Relaxed structures: Pa-3 CuS2(100) on P4/nmm CaHCl(001)

4 cells of CuS2(100) on 9 of CaHCl(001), with [001] along [100]; the film is strained by −0.9% and −0.9% in the plane and +1.6% along its normal. The learned potential PET-MAD placed the film on the substrate, for up to three pairs of terminations. DFT then relaxed up to 6 Å on each side of the interface, with the rest of the substrate held and the rest of the film rigid, and the same atoms of each slab alone.

The interface (54 Ca, 54 Cl, 32 Cu, 54 H and 64 S atoms), relaxed in r2SCAN+rVV10:
258
Lattice="11.4232 0 0 0 11.4232 0 0 0 44.8" pbc="T T F"
Cl 1.905 0.006 6.717
Cl 5.713 0.006 6.717
Cl 9.521 0.006 6.717
Cl 1.905 3.813 6.717
Cl 5.713 3.813 6.717
Cl 9.521 3.813 6.717
Cl 1.905 7.621 6.717
Cl 5.713 7.621 6.717
Cl 9.521 7.621 6.717
Ca 0.002 1.907 7.865
Ca 3.81 1.907 7.865
Ca 7.617 1.907 7.865
Ca 0.002 5.715 7.865
Ca 3.81 5.715 7.865
Ca 7.617 5.715 7.865
Ca 0.002 9.522 7.865
Ca 3.81 9.522 7.865
Ca 7.617 9.522 7.865
H 3.806 0.002 9.174
H 7.614 0.002 9.174
H 11.422 0.002 9.174
H 1.902 1.907 9.174
H 5.71 1.907 9.174
H 9.518 1.907 9.174
H 3.806 3.809 9.174
H 7.614 3.809 9.174
H 11.422 3.809 9.174
H 1.902 5.715 9.174
H 5.71 5.715 9.174
H 9.518 5.715 9.174
H 3.806 7.617 9.174
H 7.614 7.617 9.174
H 11.422 7.617 9.174
H 1.902 9.523 9.174
H 5.71 9.523 9.174
H 9.518 9.523 9.174
Ca 1.901 0.003 10.486
Ca 5.709 0.003 10.486
Ca 9.517 0.003 10.486
Ca 1.901 3.81 10.486
Ca 5.709 3.81 10.486
Ca 9.517 3.81 10.486
Ca 1.901 7.618 10.486
Ca 5.709 7.618 10.486
Ca 9.517 7.618 10.486
Cl 0 1.904 11.545
Cl 3.808 1.904 11.545
Cl 7.615 1.904 11.545
Cl 0 5.712 11.545
Cl 3.808 5.712 11.545
Cl 7.615 5.712 11.545
Cl 0 9.519 11.545
Cl 3.808 9.519 11.545
Cl 7.615 9.519 11.545
Cl 1.904 0 13.589
Cl 5.712 0 13.589
Cl 9.519 0 13.589
Cl 1.904 3.808 13.589
Cl 5.712 3.808 13.589
Cl 9.519 3.808 13.589
Cl 1.904 7.615 13.589
Cl 5.712 7.615 13.589
Cl 9.519 7.615 13.589
Ca 0 1.904 14.648
Ca 3.808 1.904 14.648
Ca 7.615 1.904 14.648
Ca 0 5.712 14.648
Ca 3.808 5.712 14.648
Ca 7.615 5.712 14.648
Ca 0 9.519 14.648
Ca 3.808 9.519 14.648
Ca 7.615 9.519 14.648
H 0 0 15.971
H 3.808 0 15.971
H 7.615 0 15.971
H 1.904 1.904 15.971
H 5.712 1.904 15.971
H 9.519 1.904 15.971
H 0 3.808 15.971
H 3.808 3.808 15.971
H 7.615 3.808 15.971
H 1.904 5.712 15.971
H 5.712 5.712 15.971
H 9.519 5.712 15.971
H 0 7.615 15.971
H 3.808 7.615 15.971
H 7.615 7.615 15.971
H 1.904 9.519 15.971
H 5.712 9.519 15.971
H 9.519 9.519 15.971
Ca 1.904 0 17.293
Ca 5.712 0 17.293
Ca 9.519 0 17.293
Ca 1.904 3.808 17.293
Ca 5.712 3.808 17.293
Ca 9.519 3.808 17.293
Ca 1.904 7.615 17.293
Ca 5.712 7.615 17.293
Ca 9.519 7.615 17.293
Cl 0 1.904 18.353
Cl 3.808 1.904 18.353
Cl 7.615 1.904 18.353
Cl 0 5.712 18.353
Cl 3.808 5.712 18.353
Cl 7.615 5.712 18.353
Cl 0 9.519 18.353
Cl 3.808 9.519 18.353
Cl 7.615 9.519 18.353
Cl 1.904 0 20.396
Cl 5.712 0 20.396
Cl 9.519 0 20.396
Cl 1.904 3.808 20.396
Cl 5.712 3.808 20.396
Cl 9.519 3.808 20.396
Cl 1.904 7.615 20.396
Cl 5.712 7.615 20.396
Cl 9.519 7.615 20.396
Ca 3.808 1.91 21.445
Ca -0.001 9.518 21.445
Ca 7.616 9.517 21.442
Ca 7.618 1.91 21.46
Ca 11.422 1.91 21.459
Ca 3.808 5.708 21.462
Ca 7.617 5.707 21.454
Ca 11.422 5.706 21.453
Ca 3.808 9.517 21.453
H 0.006 0.005 22.729
H 3.807 0.019 22.748
H 7.612 0.002 22.725
H 9.521 1.919 22.742
H 3.809 7.605 22.726
H 1.898 9.521 22.733
H 5.719 9.518 22.732
H 9.518 9.508 22.733
H 1.913 1.915 22.77
H 5.702 1.916 22.765
H 0 3.816 22.781
H 3.808 3.8 22.784
H 7.616 3.817 22.779
H 1.896 5.699 22.758
H 5.721 5.7 22.761
H 9.52 5.705 22.781
H 7.622 7.602 22.755
H 11.416 7.601 22.75
Ca 1.902 0.001 24.038
Ca 5.715 0 24.03
Ca 1.899 7.613 24.04
Ca 5.718 7.614 24.046
Ca 9.521 11.42 24.025
Ca 1.903 3.809 24.091
Ca 5.714 3.808 24.092
Ca 9.519 3.81 24.102
Ca 9.519 7.616 24.055
Cl 7.65 1.857 25.139
Cl 3.809 9.486 25.071
Cl 11.417 9.539 25.115
Cl 7.621 9.55 25.125
Cl 11.384 1.861 25.161
Cl 0.03 5.73 25.247
Cl 3.805 5.77 25.155
Cl 3.812 1.885 25.274
Cl 7.592 5.723 25.254
S 9.659 4.377 28.136
S 6.764 8.489 28.138
S 9.667 10.136 28.125
S 1.128 2.826 28.211
S 6.774 2.836 28.206
S 3.948 4.373 28.223
S 1.133 8.498 28.169
S 3.949 10.15 28.226
Cu 8.998 2.256 28.9
Cu 0.432 4.957 28.904
Cu 6.147 4.968 28.935
Cu 3.299 7.975 28.938
Cu 8.991 7.983 28.871
Cu 0.428 10.648 28.909
Cu 6.15 10.648 28.923
Cu 3.299 2.247 28.958
S 11.281 1.579 29.211
S 2.707 5.624 29.247
S 8.422 5.632 29.184
S 11.281 7.281 29.21
S 8.419 11.348 29.213
S 5.562 1.589 29.271
S 5.558 7.286 29.275
S 2.707 11.349 29.305
S 8.345 2.779 31.125
S 5.483 4.439 31.149
S 11.193 4.431 31.127
S 2.626 8.483 31.146
S 8.348 8.488 31.104
S 5.49 10.148 31.141
S 11.195 10.141 31.126
S 2.623 2.777 31.162
Cu 0.359 2.157 31.672
Cu 6.081 2.164 31.677
Cu 8.936 5.048 31.657
Cu 3.22 5.05 31.684
Cu 0.363 7.865 31.663
Cu 6.085 7.875 31.667
Cu 3.221 10.761 31.69
Cu 8.935 10.759 31.657
S 3.811 1.595 32.299
S 9.521 1.591 32.269
S 0.949 5.616 32.272
S 6.675 5.618 32.283
S 3.81 7.303 32.287
S 9.522 7.302 32.255
S 0.946 11.327 32.275
S 6.675 11.329 32.281
S 0.956 2.761 33.979
S 6.667 2.761 33.979
S 3.813 4.447 33.986
S 9.525 4.447 33.986
S 0.956 8.473 33.979
S 6.667 8.473 33.979
S 3.813 10.158 33.986
S 9.525 10.158 33.986
Cu 3.213 2.2 34.6
Cu 8.925 2.2 34.6
Cu 0.357 5.01 34.601
Cu 6.069 5.01 34.601
Cu 3.213 7.912 34.6
Cu 8.925 7.912 34.6
Cu 0.357 10.721 34.601
Cu 6.069 10.721 34.601
S 5.471 1.575 35.108
S 11.183 1.575 35.108
S 2.616 5.632 35.113
S 8.327 5.632 35.113
S 5.471 7.287 35.108
S 11.183 7.287 35.108
S 2.616 11.344 35.113
S 8.327 11.344 35.113
S 2.693 2.775 37.032
S 8.405 2.775 37.032
S 5.551 4.437 37.028
S 11.263 4.437 37.028
S 2.693 8.486 37.032
S 8.405 8.486 37.032
S 5.551 10.149 37.028
S 11.263 10.149 37.028
Cu 0.419 2.075 37.31
Cu 6.131 2.075 37.31
Cu 3.275 5.133 37.313
Cu 8.987 5.133 37.313
Cu 0.419 7.787 37.31
Cu 6.131 7.787 37.31
Cu 3.275 10.844 37.313
Cu 8.987 10.844 37.313
S 3.939 1.573 38.105
S 9.65 1.573 38.105
S 1.08 5.638 38.107
S 6.792 5.638 38.107
S 3.939 7.285 38.105
S 9.65 7.285 38.105
S 1.08 11.35 38.107
S 6.792 11.35 38.107

The strained slab of Pa-3 CuS2(100) alone (32 Cu and 64 S atoms), relaxed in r2SCAN+rVV10:
96
Lattice="11.4232 0 0 0 11.4232 0 0 0 23.04" pbc="T T F"
S 1.09 2.804 6.555
S 6.802 2.804 6.555
S 3.947 4.405 6.554
S 9.659 4.405 6.554
S 1.09 8.516 6.555
S 6.802 8.516 6.555
S 3.947 10.117 6.554
S 9.659 10.117 6.554
Cu 3.284 2.266 7.31
Cu 8.995 2.266 7.31
Cu 0.428 4.944 7.311
Cu 6.14 4.944 7.311
Cu 3.284 7.977 7.31
Cu 8.995 7.977 7.31
Cu 0.428 10.655 7.311
Cu 6.14 10.655 7.311
S 5.565 1.581 7.634
S 11.276 1.581 7.634
S 2.708 5.628 7.631
S 8.42 5.628 7.631
S 5.565 7.293 7.634
S 11.276 7.293 7.634
S 2.708 11.34 7.631
S 8.42 11.34 7.631
S 2.635 2.776 9.533
S 8.346 2.776 9.533
S 5.489 4.434 9.534
S 11.201 4.434 9.534
S 2.635 8.488 9.533
S 8.346 8.488 9.533
S 5.489 10.145 9.534
S 11.201 10.145 9.534
Cu 0.372 2.163 10.065
Cu 6.084 2.163 10.065
Cu 3.228 5.046 10.067
Cu 8.939 5.046 10.067
Cu 0.372 7.875 10.065
Cu 6.084 7.875 10.065
Cu 3.228 10.758 10.067
Cu 8.939 10.758 10.067
S 3.816 1.591 10.673
S 9.528 1.591 10.673
S 0.962 5.618 10.674
S 6.673 5.618 10.674
S 3.816 7.303 10.673
S 9.528 7.303 10.673
S 0.962 11.329 10.674
S 6.673 11.329 10.674
S 0.965 2.762 12.381
S 6.677 2.762 12.381
S 3.823 4.447 12.388
S 9.534 4.447 12.388
S 0.965 8.473 12.381
S 6.677 8.473 12.381
S 3.823 10.159 12.388
S 9.534 10.159 12.388
Cu 3.223 2.201 13.003
Cu 8.934 2.201 13.003
Cu 0.367 5.01 13.003
Cu 6.078 5.01 13.003
Cu 3.223 7.912 13.003
Cu 8.934 7.912 13.003
Cu 0.367 10.722 13.003
Cu 6.078 10.722 13.003
S 5.481 1.576 13.51
S 11.192 1.576 13.51
S 2.625 5.632 13.515
S 8.337 5.632 13.515
S 5.481 7.287 13.51
S 11.192 7.287 13.51
S 2.625 11.344 13.515
S 8.337 11.344 13.515
S 2.703 2.775 15.434
S 8.414 2.775 15.434
S 5.561 4.438 15.43
S 11.273 4.438 15.43
S 2.703 8.486 15.434
S 8.414 8.486 15.434
S 5.561 10.149 15.43
S 11.273 10.149 15.43
Cu 0.429 2.076 15.712
Cu 6.14 2.076 15.712
Cu 3.285 5.133 15.715
Cu 8.996 5.133 15.715
Cu 0.429 7.787 15.712
Cu 6.14 7.787 15.712
Cu 3.285 10.845 15.715
Cu 8.996 10.845 15.715
S 3.948 1.573 16.507
S 9.66 1.573 16.507
S 1.09 5.639 16.509
S 6.802 5.639 16.509
S 3.948 7.285 16.507
S 9.66 7.285 16.507
S 1.09 11.351 16.509
S 6.802 11.351 16.509
